Relaxed structures from a DFT study of an N vacancy in a stack of monoclinic ZrO2(010) between TiN(001) electrodes with 5.5 more O per nm²

They can include metastable forms and reference structures, such as a clean host or a free molecule. Learned potentials proposed many of the starting structures, and made any amorphous part.

A periodic cell (N59O124Ti60Zr56), relaxed in r2SCAN:
299
Lattice="10.6607 0 0 3.6445 10.1684 0 0.5174 -0.2549 30.6042" pbc="T T T"
Ti 5.838 7.726 0.018
N 4.842 1.317 0.145
N 11.248 2.263 0.122
N 11.96 6.402 0.139
Ti 9.872 6.667 0.068
N 6.122 9.854 0.103
N 8.938 0.42 0.198
N 7.221 3.035 0.159
N 3.053 3.9 0.202
N 5.413 5.624 0.199
N 7.843 7.243 0.234
N 3.681 8.147 0.195
N 10.23 8.945 0.23
N 9.569 4.697 0.252
Ti 11.33 2.153 2.117
N 0.369 0.091 2.225
Ti 8.982 0.503 2.197
N 6.883 0.919 2.199
Ti 4.806 1.367 2.175
N 2.739 1.773 2.202
N 9.269 2.593 2.203
Ti 7.201 3.025 2.221
N 5.124 3.47 2.172
Ti 3.059 3.852 2.237
N 11.661 4.295 2.179
N 7.492 5.145 2.232
Ti 5.418 5.59 2.199
N 3.376 6.027 2.191
Ti 11.996 6.419 2.242
N 9.899 6.822 2.219
N 5.762 7.726 2.194
Ti 3.698 8.188 2.216
N 12.278 8.537 2.197
N 8.155 9.386 2.167
Ti 6.056 9.875 2.176
Ti 9.576 4.665 2.253
Ti 7.803 7.232 2.282
Ti 10.226 8.986 2.259
N 8.954 0.498 4.35
Ti 6.888 0.931 4.35
N 4.811 1.325 4.312
Ti 2.746 1.761 4.329
N 11.338 2.185 4.325
Ti 9.27 2.609 4.344
N 7.211 3.022 4.328
Ti 5.124 3.37 4.331
N 3.071 3.889 4.337
Ti 11.678 4.289 4.311
Ti 3.319 6.039 4.312
N 11.964 6.418 4.333
Ti 9.889 6.827 4.341
Ti 5.757 7.814 4.321
N 3.685 8.146 4.348
N 10.219 8.967 4.344
Ti 8.137 9.398 4.292
N 6.07 9.843 4.32
Ti 0.357 0.079 4.376
N 9.6 4.706 4.351
Ti 7.577 5.116 4.351
N 7.814 7.265 4.359
Ti 12.297 8.54 4.359
Ti 7.224 3.024 6.429
Ti 3.071 3.887 6.445
Ti 11.997 6.404 6.437
Ti 7.791 7.289 6.437
Ti 10.177 8.981 6.443
N 8.137 9.389 6.445
N 0.345 0.084 6.516
Ti 8.953 0.534 6.467
N 6.884 0.916 6.491
Ti 4.81 1.325 6.452
N 2.754 1.766 6.452
Ti 11.349 2.202 6.512
N 9.287 2.603 6.488
N 5.144 3.464 6.452
N 11.67 4.3 6.499
Ti 9.59 4.674 6.456
N 7.509 5.158 6.462
Ti 5.432 5.615 6.52
N 3.387 6.008 6.479
N 9.893 6.829 6.495
N 5.748 7.708 6.49
Ti 3.702 8.112 6.451
N 12.275 8.553 6.5
Ti 6.074 9.827 6.48
N 4.859 1.393 8.423
N 3.128 3.856 8.443
N 5.48 5.562 8.427
N 11.964 6.468 8.425
N 5.976 9.823 8.445
N 11.395 2.165 8.482
N 7.226 3.023 8.518
N 9.57 4.68 8.473
N 7.851 7.281 8.515
N 10.183 8.946 8.475
N 8.926 0.549 8.604
Ti 5.158 3.445 8.58
N 3.666 8.12 8.588
Ti 6.894 0.957 8.695
Ti 7.487 5.154 8.73
Ti 9.92 6.754 8.654
Ti 12.247 8.501 8.691
Ti 0.309 0.141 8.754
Ti 5.721 7.788 8.796
Ti 3.33 5.999 8.924
Ti 2.883 1.637 9.037
Ti 11.752 4.255 8.974
Ti 9.316 2.692 9.07
Ti 8.268 9.218 9.073
O 3.693 0.4 10.3
O 2.082 5.171 10.342
O 5.093 3.382 10.535
O 10.659 3.563 10.483
O 10.132 6.264 10.512
O 6.086 8.126 10.538
O 10.732 0.544 10.636
O 6.792 0.822 10.604
O 7.465 5.062 10.552
O 4.326 6.101 10.576
O 12.005 8.59 10.574
O 2.46 2.52 10.673
O 8.912 8.629 10.761
O 8.552 2.52 10.95
Zr 8.776 0.284 11.511
Zr 3.536 4.405 11.549
Zr 9.132 4.652 11.574
Zr 6.411 2.513 11.871
Zr 11.539 2.162 11.973
Zr 10.583 7.605 11.984
Zr 7.831 9.804 12.012
Zr 5.231 7.207 12.132
O 4.898 1.302 12.835
O 9.09 6.284 12.845
O 3.647 6.066 12.924
O 10.052 1.098 12.997
O 12.047 8.882 13.047
O 2.175 0.946 13.101
O 2.266 3.57 13.068
O 10.34 3.634 13.106
O 4.987 3.704 13.123
O 7.67 3.714 13.105
O 4.15 8.584 13.146
O 7.475 1.12 13.154
O 6.731 8.588 13.177
O 9.392 8.825 13.248
O 11.631 6.334 13.305
O 6.385 6.164 13.399
Zr 13.302 7.405 14.083
Zr 3.588 2.298 14.155
Zr 8.924 2.342 14.192
Zr 8.031 7.303 14.24
Zr 6.221 4.544 14.633
Zr 11.572 4.641 14.583
Zr 5.342 9.621 14.578
Zr 10.739 9.71 14.641
O 3.438 0.57 15.281
O 8.721 0.656 15.406
O 2.532 5.719 15.361
O 7.891 5.659 15.417
O 2.138 3.201 15.681
O 4.784 3.196 15.669
O 7.466 3.171 15.732
O 10.15 3.246 15.67
O 3.9 8.3 15.672
O 6.564 8.29 15.742
O 9.252 8.286 15.724
O 11.907 8.319 15.695
O 0.773 0.632 15.972
O 6.068 0.64 16
O 5.243 5.681 16.045
O 10.571 5.714 16.016
Zr 3.541 4.612 16.754
Zr 8.906 4.585 16.811
Zr 8.019 9.678 16.772
Zr 13.373 9.683 16.767
Zr 6.181 2.31 17.23
Zr 11.531 2.313 17.2
Zr 5.317 7.391 17.222
Zr 10.659 7.404 17.218
O 4.458 1.229 17.918
O 9.821 1.236 17.927
O 3.602 6.315 17.925
O 8.959 6.31 17.946
O 2.292 3.698 18.25
O 4.959 3.701 18.33
O 7.628 3.695 18.285
O 10.302 3.701 18.327
O 4.106 8.794 18.33
O 6.772 8.78 18.271
O 9.436 8.795 18.34
O 12.104 8.784 18.251
O 1.806 1.223 18.651
O 7.129 1.223 18.668
O 6.271 6.312 18.681
O 11.604 6.316 18.679
Zr 3.519 2.313 19.378
Zr 8.862 2.301 19.384
Zr 7.999 7.394 19.39
Zr 13.331 7.399 19.385
Zr 6.233 4.592 19.831
Zr 11.563 4.598 19.824
Zr 5.38 9.678 19.827
Zr 10.706 9.674 19.829
O 3.465 0.586 20.523
O 8.792 0.585 20.527
O 2.636 5.666 20.522
O 7.961 5.665 20.529
O 2.129 3.203 20.933
O 4.794 3.197 20.872
O 10.118 3.204 20.866
O 3.944 8.282 20.874
O 6.603 8.283 20.94
O 9.272 8.279 20.879
O 11.937 8.282 20.93
O 7.462 3.204 20.965
O 0.779 0.598 21.264
O 6.134 0.58 21.289
O 5.303 5.661 21.304
O 10.624 5.664 21.296
Zr 3.573 4.585 21.996
Zr 8.9 4.584 22.009
Zr 8.039 9.668 21.994
Zr 13.382 9.677 21.989
Zr 6.188 2.317 22.435
Zr 11.51 2.331 22.426
Zr 5.341 7.385 22.447
Zr 10.663 7.393 22.426
O 4.483 1.211 23.139
O 3.613 6.301 23.147
O 8.934 6.314 23.143
O 9.799 1.22 23.179
O 2.303 3.714 23.489
O 7.653 3.703 23.542
O 10.309 3.713 23.532
O 4.089 8.769 23.522
O 6.762 8.763 23.48
O 9.427 8.775 23.534
O 12.092 8.787 23.464
O 4.978 3.693 23.552
O 1.82 1.224 23.806
O 7.153 1.258 23.88
O 6.263 6.29 23.927
O 11.625 6.306 23.88
Zr 3.519 2.298 24.58
Zr 8.889 2.324 24.639
Zr 7.969 7.361 24.605
Zr 13.305 7.366 24.588
Zr 5.311 9.718 25.014
Zr 10.675 9.708 24.974
Zr 6.273 4.557 25.1
Zr 11.601 4.616 25.078
O 3.335 0.604 25.735
O 7.921 5.71 25.827
O 8.642 0.692 25.874
O 2.618 5.679 25.874
O 3.843 8.297 26.049
O 4.831 3.124 26.079
O 2.189 3.166 26.138
O 10.212 3.273 26.052
O 9.2 8.276 26.091
O 11.888 8.378 26.089
O 6.491 8.331 26.179
O 5.879 0.531 26.341
O 11.244 0.668 26.307
O 7.523 3.233 26.308
O 10.569 5.831 26.412
O 5.201 5.598 26.467
Zr 7.895 9.639 27.206
Zr 13.313 9.671 27.236
Zr 3.618 4.416 27.285
Zr 9.073 4.668 27.27
Zr 5.123 7.331 27.529
Zr 6.206 2.116 27.558
Zr 11.557 2.254 27.627
Zr 10.587 7.638 27.593
O 4.427 1.126 28.373
O 4.204 8.927 28.463
O 10.03 3.314 28.579
O 2.058 3.787 28.634
O 12.261 8.382 28.641
O 2.077 0.816 28.665
O 7.44 0.957 28.685
O 10.207 0.98 28.694
O 5.272 3.508 28.704
O 3.9 5.991 28.667
O 9.151 8.788 28.672
O 7.77 4.835 28.77
O 10.143 6.166 28.825
O 6.58 7.621 28.79
Ti 0.761 -0.113 29.953
Ti 3.362 1.236 30.039
Ti 9.796 2.403 30.251
Ti 7.393 0.762 30.477
Ti 12.303 4.02 30.514
Ti 7.971 4.888 30.53
Ti 12.682 8.304 30.543
Ti 5.521 3.32 30.598
Ti 3.885 5.898 30.582
Ti 8.81 9.019 30.585
